Relaxed crystal structures

YMg8Cu4 (I4/mmm), relaxed in r2SCAN:
{"group": "I4/mmm", "cell": {"a": 9.457, "c": 5.34}, "sites": [["Y", "2a", 0, 0, 0], ["Mg", "8i", 0.3417, 0, 0], ["Mg", "8j", 0.2839, 0.5, 0], ["Cu", "8f", 0.25, 0.25, 0.25]]}

YMg2Cu9 (P63/mmc), relaxed in r2SCAN:
{"group": "P6_3/mmc", "cell": {"a": 4.967, "c": 15.988}, "sites": [["Y", "2c", "1/3", "2/3", 0.25], ["Mg", "4f", "1/3", "2/3", 0.0325], ["Cu", "2a", 0, 0, 0], ["Cu", "2b", 0, 0, 0.25], ["Cu", "2d", "1/3", "2/3", 0.75], ["Cu", "12k", 0.1678, 0.3356, 0.6233]]}
